Relaxed structures: YSb on AlSb(110)

The contact is strained to fit the semiconductor's face, in one or more orientations, and the learned potential PET-MAD chose the terminations. DFT then relaxed each cell, with the semiconductor's middle held.

A periodic cell with two interfaces (Al28Sb40Y12), relaxed in r2SCAN:
80
Lattice="4.3701 6.1803 0 -4.3701 6.1803 0 -0.0201 -6.2113 44.1309" pbc="T T T"
Al 0 0 1.093
Al 0 6.18 1.093
Sb -2.185 7.725 1.093
Sb 2.185 7.725 1.093
Al -2.185 3.09 3.278
Al 2.185 3.09 3.278
Sb 0 4.635 3.278
Sb 0 10.816 3.278
Al 0 0 5.463
Al 0 6.18 5.463
Sb -2.185 7.725 5.463
Sb 2.185 7.725 5.463
Sb -0.003 4.627 7.639
Sb -0.003 10.807 7.639
Al -2.188 3.078 7.654
Al 2.183 3.078 7.654
Al -0.005 -0.009 9.816
Al -0.005 6.171 9.816
Sb -2.191 7.714 9.838
Sb 2.179 7.714 9.838
Sb -0.008 -1.595 11.967
Al -2.193 3.048 12.043
Al 2.177 3.048 12.043
Sb -0.008 4.585 11.967
Al -0.009 -0.072 14.126
Al -0.009 6.109 14.126
Sb -2.194 1.588 14.264
Sb 2.176 1.588 14.264
Sb -0.011 -1.165 16.543
Sb -0.011 5.016 16.543
Y -0.01 1.965 16.647
Y -0.01 8.145 16.647
Y -2.196 5.084 18.73
Y 2.174 5.084 18.73
Sb -2.195 1.989 18.787
Sb 2.175 1.989 18.787
Sb -0.011 -1.107 20.948
Sb -0.011 5.073 20.948
Y -0.011 1.984 20.992
Y -0.011 8.164 20.992
Y -2.196 5.071 23.139
Y 2.174 5.071 23.139
Sb -2.196 1.98 23.183
Sb 2.174 1.98 23.183
Sb -0.011 -1.111 25.344
Sb -0.011 5.069 25.344
Y -0.011 1.983 25.4
Y -0.011 8.163 25.4
Y -2.196 5.038 27.484
Y 2.174 5.038 27.484
Sb -2.196 1.909 27.587
Sb 2.174 1.909 27.587
Sb -0.013 -1.521 29.868
Sb -0.013 4.659 29.868
Al -2.198 2.999 30.005
Al 2.172 2.999 30.005
Al -0.015 -0.063 32.09
Al -0.015 6.117 32.09
Sb -2.2 1.474 32.163
Sb 2.17 1.474 32.163
Sb -0.016 -1.581 34.293
Al -2.201 3.056 34.316
Al 2.169 3.056 34.316
Sb -0.017 4.599 34.293
Al -0.018 -0.04 36.479
Sb -2.203 1.509 36.491
Sb 2.167 1.509 36.491
Al -0.018 6.14 36.479
Sb -0.02 -1.576 38.668
Al -2.205 3.059 38.668
Al 2.165 3.059 38.668
Sb -0.02 4.604 38.668
Al -0.02 -0.031 40.853
Sb -2.205 1.514 40.853
Sb 2.165 1.514 40.853
Al -0.02 6.149 40.853
Sb -0.02 -1.576 43.038
Al -2.205 3.059 43.038
Al 2.165 3.059 43.038
Sb -0.02 4.604 43.038
